Relaxed surfaces of Y3TaN4 (Cmmm)

Miller indices refer to the conventional cell with roughly a = 6.8 Å, b = 9.5 Å, c = 3.4 Å. A slab's termination, or an adsorbate's site, needn't be the most stable one. Unless it was free, the lattice is the bulk crystal's, which may come from another functional.

A (201) slab with N4TaY beyond the crystal's formula (40 N, 10 Ta and 28 Y atoms), relaxed in r2SCAN:
78
Lattice="6.6866 0 0 -0.0367 13.3731 0 0 0 24.9818" pbc="T T F"
Y 1.662 1.631 7.703
N 6.55 3.298 7.744
Y 4.954 5.025 7.739
N 3.376 6.841 7.748
Y 1.628 8.509 7.726
Y 4.911 11.712 7.715
N 3.586 0.34 7.77
Y 1.629 5.037 7.805
N 6.517 6.822 7.84
N 6.314 9.775 7.768
N 6.418 0.304 7.891
N 3.332 3.345 7.956
Ta 5.015 1.686 8.065
Ta 4.983 8.342 8.093
N 3.47 9.859 8.101
N 4.946 1.732 10.037
N 4.87 11.63 10.044
N 1.745 1.76 10.059
N 4.878 4.93 10.079
N 1.715 4.951 10.122
N 4.981 8.372 10.054
N 1.726 8.508 10.07
Y 0.005 10.085 10.107
Ta 3.193 10.142 10.128
Y 0.039 13.309 10.141
Y 3.266 13.345 10.102
Y 0.006 3.364 10.153
Ta 3.237 3.444 10.153
Y 0.022 6.636 10.191
Y 3.29 6.668 10.161
N 1.758 11.589 10.303
N 3.278 10.07 12.327
N 3.28 3.393 12.388
Ta 1.683 4.983 12.409
Y 1.682 1.657 12.491
Y 5.025 1.657 12.491
N 0.074 3.393 12.512
Y 5.016 4.997 12.492
N 3.273 6.601 12.514
Y 1.663 8.344 12.491
Y 5.006 8.344 12.491
N 0.053 10.086 12.468
Y 4.997 11.691 12.49
N 3.252 13.294 12.469
Ta 1.643 11.705 12.573
N 0.046 13.295 12.594
N 0.049 6.618 12.655
N 1.568 5.098 14.679
Y 3.287 3.378 14.841
Y 0.037 10.019 14.821
Y 3.305 10.052 14.791
Ta 0.089 13.243 14.829
Y 3.321 13.324 14.829
N 1.618 1.554 14.923
N 5.104 1.583 14.945
Y 0.06 3.342 14.88
N 5.143 5.057 14.938
Ta 0.133 6.546 14.854
Y 3.321 6.602 14.874
N 1.6 8.18 14.912
N 5.031 8.315 14.928
N 1.611 11.736 14.859
N 5.135 11.758 14.902
Ta 5.034 1.628 16.917
N 6.543 6.829 16.881
Ta 5.03 8.346 16.888
N -0.005 13.343 17.026
N 3.631 3.01 17.091
N 3.495 9.866 17.141
N 3.499 0.016 17.238
N 6.464 2.975 17.212
N 3.699 6.912 17.214
N 6.637 9.847 17.234
Y 1.698 11.65 17.177
Y 5.059 11.663 17.243
Y 1.701 1.683 17.279
Y 5.102 4.975 17.266
Y 1.698 8.178 17.256

A (201) slab (20 N, 5 Ta and 15 Y atoms), relaxed in r2SCAN:
40
Lattice="6.6866 0 0 0.0184 6.6865 0 0 0 24.9818" pbc="T T F"
Y 5.021 1.648 7.708
Y 1.662 5.017 7.708
Y 1.708 1.704 7.848
N 6.534 3.474 7.763
N 3.492 6.525 7.763
N 6.588 6.57 7.804
N 3.445 3.435 7.855
Ta 4.978 4.964 8.05
Y 3.331 0.026 10.143
N 4.914 1.782 10.068
Y 0.035 3.331 10.143
Ta 3.343 3.334 10.087
N 1.796 4.909 10.068
N 4.984 4.97 10.052
Y 0.023 0.023 10.151
N 1.742 1.738 10.205
N 3.273 3.264 12.396
N 3.264 0.108 12.491
Ta 1.691 1.686 12.491
Y 5.034 1.686 12.491
N 0.117 3.264 12.491
Y 1.7 5.029 12.491
Y 5.043 5.029 12.491
N 0.109 0.109 12.586
Y 3.346 0.041 14.839
N 1.639 1.634 14.777
Y 0.05 3.346 14.839
Y 3.358 3.349 14.831
Ta 0.038 0.038 14.895
N 5.154 1.59 14.914
N 1.604 5.149 14.914
N 5.102 5.088 14.929
Ta 5.108 5.094 16.932
Y 1.673 1.668 17.134
N 6.642 6.624 17.126
N 3.499 3.489 17.177
N 6.594 3.534 17.219
N 3.552 6.585 17.219
Y 5.047 1.724 17.273
Y 1.738 5.042 17.273

A (201) slab with N4TaY beyond the crystal's formula (20 N, 5 Ta and 13 Y atoms), relaxed in r2SCAN:
38
Lattice="6.6866 0 0 0.0184 6.6865 0 0 0 24.9818" pbc="T T F"
Y 4.941 1.651 7.664
N 6.358 3.526 7.735
Y 1.665 4.936 7.664
N 3.544 6.348 7.735
N 6.447 6.43 7.889
N 3.42 3.41 8.112
Ta 5.05 5.036 8.059
N 4.9 1.747 10.047
Ta 3.266 3.257 10.042
N 1.76 4.895 10.047
Y 3.288 0.035 10.059
Y 0.055 0.055 10.101
Y 0.044 3.288 10.059
N 4.985 4.972 10.064
N 1.793 1.788 10.328
N 3.281 3.272 12.422
N 3.271 0.101 12.491
Ta 1.691 1.686 12.491
Y 5.034 1.686 12.491
N 0.11 3.271 12.491
Y 1.7 5.029 12.491
Y 5.043 5.029 12.491
N 0.1 0.1 12.559
N 1.588 1.584 14.654
Ta 0.116 0.115 14.94
Y 3.338 0.084 14.923
N 5.168 1.625 14.935
Y 0.094 3.337 14.923
Y 3.326 3.317 14.881
N 5.101 5.087 14.918
N 1.64 5.164 14.935
Ta 5.037 5.023 16.923
N 6.667 6.648 16.869
N 3.639 3.629 17.092
N 6.543 3.711 17.247
N 3.728 6.532 17.247
Y 5.127 1.721 17.318
Y 1.735 5.123 17.318

A (201) slab with H added as an adsorbate (1 H, 16 N, 4 Ta and 12 Y atoms), relaxed in RPBE with the first 16 atoms held:
33
Lattice="6.746 0 0 0.0226 6.7459 0 0 0 22.68" pbc="T T F"
Y 5.043 1.677 6.498
N 6.599 3.493 6.515
Y 1.694 5.037 6.498
N 3.515 6.587 6.515
N 6.609 6.587 6.543
Y 1.702 1.696 6.594
N 3.456 3.445 6.649
Ta 5.061 5.044 6.795
N 4.969 1.77 8.829
N 1.786 4.963 8.829
N 5.013 4.996 8.771
Y 0.03 0.03 8.94
Y 3.356 0.015 8.929
N 1.765 1.76 8.92
Ta 3.335 3.324 8.948
Y 0.027 3.356 8.929
N 3.298 0.114 11.349
Y 5.056 1.729 11.281
Ta 1.756 1.772 11.287
N 3.303 3.297 11.322
Y 1.723 5.043 11.268
Y 5.047 5.01 11.264
N 0.039 0.049 11.395
N 0.133 3.285 11.358
Ta 0.008 0 13.364
N 1.612 1.585 13.388
N 1.546 5.321 13.598
Y 3.38 0.045 13.694
N 5.231 1.595 13.703
N 5.238 5.212 13.66
Y 3.372 3.385 13.774
Y 0.128 3.384 13.888
H 1.925 3.299 15.432

A (201) slab with H added as an adsorbate (1 H, 16 N, 4 Ta and 12 Y atoms), relaxed in RPBE with the first 16 atoms held:
33
Lattice="6.746 0 0 0.0226 6.7459 0 0 0 22.68" pbc="T T F"
Y 5.043 1.677 6.498
N 6.599 3.493 6.515
Y 1.694 5.037 6.498
N 3.515 6.587 6.515
N 6.609 6.587 6.543
Y 1.702 1.696 6.594
N 3.456 3.445 6.649
Ta 5.061 5.044 6.795
N 4.969 1.77 8.829
N 1.786 4.963 8.829
N 5.013 4.996 8.771
Y 0.03 0.03 8.94
Y 3.356 0.015 8.929
N 1.765 1.76 8.92
Ta 3.335 3.324 8.948
Y 0.027 3.356 8.929
Y 5.064 5.042 11.228
Y 5.09 1.678 11.288
Ta 1.763 1.755 11.288
N 3.325 3.304 11.253
Y 1.705 5.075 11.267
N 0.075 0.066 11.45
N 3.296 0.108 11.364
N 0.13 3.281 11.362
N 1.746 1.724 13.417
N 5.097 1.642 13.644
Y 3.419 3.383 13.573
Ta 6.724 6.57 13.574
Y 3.343 0.078 13.716
Y 0.052 3.272 13.725
N 1.542 5.196 13.679
N 5.246 5.204 13.686
H 0.218 0.357 15.342

A (201) slab with H added as an adsorbate (1 H, 16 N, 4 Ta and 12 Y atoms), relaxed in RPBE with the first 16 atoms held:
33
Lattice="6.746 0 0 0.0226 6.7459 0 0 0 22.68" pbc="T T F"
Y 5.043 1.677 6.498
N 6.599 3.493 6.515
Y 1.694 5.037 6.498
N 3.515 6.587 6.515
N 6.609 6.587 6.543
Y 1.702 1.696 6.594
N 3.456 3.445 6.649
Ta 5.061 5.044 6.795
N 4.969 1.77 8.829
N 1.786 4.963 8.829
N 5.013 4.996 8.771
Y 0.03 0.03 8.94
Y 3.356 0.015 8.929
N 1.765 1.76 8.92
Ta 3.335 3.324 8.948
Y 0.027 3.356 8.929
Y 5.054 1.719 11.274
Ta 1.778 1.772 11.291
N 3.306 3.295 11.292
Y 1.736 5.048 11.274
Y 5.035 5.018 11.256
N 0.039 0.039 11.405
N 3.292 0.12 11.365
N 0.131 3.292 11.365
N 1.619 1.614 13.396
Ta 6.756 6.734 13.37
N 5.242 5.225 13.646
N 5.273 1.558 13.659
N 1.576 5.268 13.659
Y 3.367 0.083 13.764
Y 0.095 3.366 13.764
Y 3.427 3.416 13.805
H 2.861 2.851 15.735

A (201) slab with OH added as an adsorbate (1 H, 16 N, 1 O, 4 Ta and 12 Y atoms), relaxed in RPBE with the first 16 atoms held:
34
Lattice="6.746 0 0 0.0226 6.7459 0 0 0 22.68" pbc="T T F"
Y 5.043 1.677 6.498
N 6.599 3.493 6.515
Y 1.694 5.037 6.498
N 3.515 6.587 6.515
N 6.609 6.587 6.543
Y 1.702 1.696 6.594
N 3.456 3.445 6.649
Ta 5.061 5.044 6.795
N 4.969 1.77 8.829
N 1.786 4.963 8.829
N 5.013 4.996 8.771
Y 0.03 0.03 8.94
Y 3.356 0.015 8.929
N 1.765 1.76 8.92
Ta 3.335 3.324 8.948
Y 0.027 3.356 8.929
Y 5.053 1.722 11.27
Ta 1.788 1.783 11.267
N 3.31 3.299 11.288
Y 1.738 5.047 11.27
Y 5.034 5.017 11.252
N 0.05 0.05 11.405
N 3.297 0.119 11.362
N 0.129 3.297 11.362
Ta 6.76 6.737 13.369
N 1.657 1.652 13.453
N 5.267 5.25 13.612
Y 3.377 0.06 13.716
N 5.276 1.55 13.655
Y 0.071 3.377 13.716
N 1.566 5.272 13.652
Y 3.41 3.398 13.91
O 3.315 3.312 15.981
H 3.283 3.286 16.943

A (201) slab with OH added as an adsorbate (1 H, 16 N, 1 O, 4 Ta and 12 Y atoms), relaxed in RPBE with the first 16 atoms held:
34
Lattice="6.746 0 0 0.0226 6.7459 0 0 0 22.68" pbc="T T F"
Y 5.043 1.677 6.498
N 6.599 3.493 6.515
Y 1.694 5.037 6.498
N 3.515 6.587 6.515
N 6.609 6.587 6.543
Y 1.702 1.696 6.594
N 3.456 3.445 6.649
Ta 5.061 5.044 6.795
N 4.969 1.77 8.829
N 1.786 4.963 8.829
N 5.013 4.996 8.771
Y 0.03 0.03 8.94
Y 3.356 0.015 8.929
N 1.765 1.76 8.92
Ta 3.335 3.324 8.948
Y 0.027 3.356 8.929
N 3.301 0.108 11.344
Y 5.055 1.729 11.276
Ta 1.749 1.778 11.271
N 3.305 3.297 11.322
Y 1.723 5.04 11.267
Y 5.049 5.007 11.266
N 0.042 0.053 11.391
N 0.133 3.284 11.355
Ta 0.021 0.016 13.358
N 1.608 1.582 13.386
N 1.541 5.344 13.599
Y 3.382 0.046 13.675
N 5.226 1.608 13.704
N 5.228 5.199 13.669
Y 3.389 3.373 13.802
Y 0.134 3.382 13.898
O 1.912 3.247 15.584
H 1.918 3.993 16.206

A (010) slab (12 N, 3 Ta and 9 Y atoms), relaxed in r2SCAN with the first 8 atoms held:
24
Lattice="3.3334 0 0 0 6.7245 0 0 0 27.2631" pbc="T T F"
Ta 0 0 12.372
N 1.667 1.53 12.372
Y 0 3.362 12.372
N 1.667 5.195 12.372
N 0 0 14.573
Y 1.667 1.681 14.732
Y 1.667 5.043 14.732
N 0 3.362 14.891
Y 0 0 7.642
N 1.667 1.888 7.616
N 1.667 4.836 7.616
Ta 0 3.362 7.875
N 0 3.362 9.852
Y 1.667 1.636 10.026
Y 1.667 5.089 10.026
N 0 0 10.091
Y 0 0 17.067
N 1.667 1.831 17.135
Ta 0 3.362 17.09
N 1.667 4.893 17.135
N 0 3.362 19.24
N 0 0 19.425
Y 1.667 1.681 19.428
Y 1.667 5.044 19.428

A (311) slab (48 N, 12 Ta and 36 Y atoms), relaxed in r2SCAN:
96
Lattice="6.6866 0 0 3.3263 17.3461 0 0 0 26.2501" pbc="T T F"
Y 4.985 3.912 7.596
Y 1.69 3.914 7.725
N 6.522 2.35 8.147
N 3.445 2.409 8.274
N 4.722 10.838 8.299
Y 6.624 9.708 8.488
Y 1.657 0.878 8.569
N 8.449 11.099 8.611
Ta 4.986 0.997 8.872
Ta 3.236 9.818 8.896
N 1.755 8.164 9.03
N 6.775 16.792 9.009
N 5.015 8.066 9.15
N 9.894 16.789 9.065
Y 3.354 6.533 9.295
Y 6.708 6.481 9.35
Y 8.335 15.124 9.421
Y 5.006 15.112 9.558
N 4.889 4.68 9.834
N 1.748 4.775 9.952
N 3.151 13.439 10.006
N 6.79 13.46 10.087
Y 5 11.951 10.253
Ta 8.264 12.061 10.316
Y 6.697 3.213 10.376
Ta 3.308 3.256 10.362
N 4.972 1.601 10.746
N 1.758 1.659 10.781
N 3.321 10.283 10.819
N 6.708 10.374 10.816
Y 6.656 17.32 11.348
Y 5.065 8.618 11.357
Y 8.313 8.614 11.362
Y 3.365 17.308 11.374
N 3.24 6.929 11.729
N 6.8 6.924 11.712
N 8.248 15.642 11.735
N 5.059 15.677 11.815
Ta 1.729 5.36 11.983
Y 5.039 5.452 12.142
Y 3.317 14.12 12.226
Ta 6.638 14.182 12.279
N 3.272 3.904 12.533
N 8.278 12.552 12.518
N 6.806 3.934 12.612
N 5.096 12.615 12.608
Y 1.686 2.221 13.142
Y 5.002 2.246 13.093
Y 6.683 10.933 13.108
Y 3.368 10.908 13.157
N 3.274 0.539 13.643
N 8.25 9.219 13.638
N 6.778 0.602 13.732
N 5.097 9.25 13.717
Ta 5.058 16.318 13.972
Y 8.379 16.38 14.024
Y 3.331 7.702 14.108
Ta 6.64 7.794 14.267
N 6.637 14.823 14.435
N 1.57 6.23 14.538
N 5.129 6.225 14.521
N 3.448 14.858 14.516
Y 3.304 4.536 14.893
Y 6.743 4.54 14.888
Y 5.039 13.18 14.902
Y 8.331 13.191 14.876
N 1.661 2.78 15.434
N 5.048 2.871 15.431
N 6.611 11.494 15.469
N 3.397 11.553 15.504
Ta 6.792 1.093 15.935
Ta 5.061 9.898 15.888
Y 8.359 9.941 15.874
Y 3.37 1.203 15.997
N 4.905 17.04 16.163
N 8.545 17.061 16.244
N 6.621 8.379 16.298
N 3.48 8.474 16.416
Y 6.69 15.388 16.692
Y 3.361 15.376 16.829
Y 1.661 6.673 16.9
Y 5.015 6.621 16.955
N 3.354 5.088 17.1
N 6.614 4.99 17.22
N 4.921 13.708 17.241
N 8.488 13.711 17.185
Ta 5.134 3.336 17.355
Ta 3.384 12.157 17.378
N 6.607 2.054 17.639
Y 6.712 12.276 17.681
Y 1.745 3.445 17.762
N 3.647 2.316 17.951
N 4.925 10.745 17.977
N 8.534 10.804 18.103
Y 6.68 9.24 18.525
Y 3.384 9.242 18.654

A (311) slab (24 N, 6 Ta and 18 Y atoms), relaxed in r2SCAN with the first 18 atoms held:
48
Lattice="6.6866 0 0 -1.6801 8.6731 0 0 0 26.2501" pbc="T T F"
Y 0.02 4.481 11.3
Y 3.363 4.481 11.3
N 1.584 2.764 11.787
N 5.115 2.829 11.879
Ta 0.029 1.264 12.213
Y 3.372 1.264 12.213
N -0.051 8.373 12.546
N 3.481 8.438 12.638
Y 1.701 6.721 13.125
Y 5.045 6.721 13.125
N -0.078 5.005 13.612
N 3.454 5.069 13.704
Y 1.71 3.505 14.038
Ta 5.054 3.505 14.038
N -0.033 1.941 14.371
N 3.499 2.005 14.463
Y 1.72 0.289 14.95
Y 5.063 0.289 14.95
Y 4.971 8.312 7.706
N 3.291 6.829 8.205
N -0.005 7.001 8.343
Y 4.979 5.279 8.529
Ta 1.524 5.803 8.791
N 0.296 4.167 8.995
N 3.437 3.774 9.128
Y 1.698 2.331 9.316
Y 5.003 2.136 9.525
N 0.115 0.566 9.948
N 3.195 0.58 10.001
Y 3.373 7.719 10.402
Ta 0.039 7.848 10.359
N 5.086 6.139 10.802
N 1.615 6.19 10.75
N 4.984 7.222 15.508
N 1.729 7.343 15.487
Ta 3.498 5.601 15.877
Y 0.012 5.67 15.906
N 4.946 4.146 16.166
N 1.861 4.231 16.423
Y 0.027 2.469 16.778
Y 3.419 2.484 16.891
N 1.878 0.725 17.182
N 4.995 0.762 17.269
Ta 1.729 7.969 17.351
N 3.25 6.477 17.815
Y 5.078 7.85 17.783
N 0.391 6.633 18.086
Y 1.807 5.094 18.624

A (311) slab (24 N, 6 Ta and 18 Y atoms), relaxed in r2SCAN with the first 19 atoms held:
48
Lattice="6.6866 0 0 -1.6801 8.6731 0 0 0 25.7631" pbc="T T F"
Y 1.682 2.24 10.813
Y 5.025 2.24 10.813
N 3.245 0.524 11.3
N 0.091 0.588 11.392
Ta 0.011 7.697 11.726
Y 3.354 7.697 11.726
N 1.611 6.133 12.059
N 5.142 6.197 12.151
Y 0.02 4.481 12.638
Y 3.363 4.481 12.638
N 1.584 2.764 13.125
N 5.115 2.829 13.217
Ta 0.029 1.264 13.551
Y 3.372 1.264 13.551
N -0.051 8.373 13.884
N 3.481 8.438 13.976
Y 1.701 6.721 14.463
Y 5.045 6.721 14.463
N -0.078 5.005 14.95
N 4.737 4.38 7.776
Y -0.051 3.238 7.99
N 1.761 4.646 8.078
Ta 3.23 3.395 8.351
N 1.745 1.657 8.502
N 5.056 1.544 8.635
Y 3.375 0.031 8.883
Y 0.049 0.037 9.056
N 3.162 6.992 9.508
N 0.147 7.036 9.594
Y 5.029 5.515 9.74
Ta 1.628 5.618 9.828
N 0.033 3.94 10.299
N 3.327 3.877 10.279
N 3.418 5.06 14.996
Ta 5.067 3.428 15.399
Y 1.682 3.456 15.356
N -0.052 1.929 15.763
N 3.5 1.988 15.889
Y 1.685 0.242 16.284
Y 5.058 0.198 16.415
N 1.83 7.179 16.719
N 4.913 7.168 16.741
Ta 3.393 5.657 16.892
Y 0.038 5.783 17.233
N 4.958 4.22 17.472
N 1.851 4.28 17.602
Y 0.033 2.727 18.025
Y 3.398 2.732 18.157
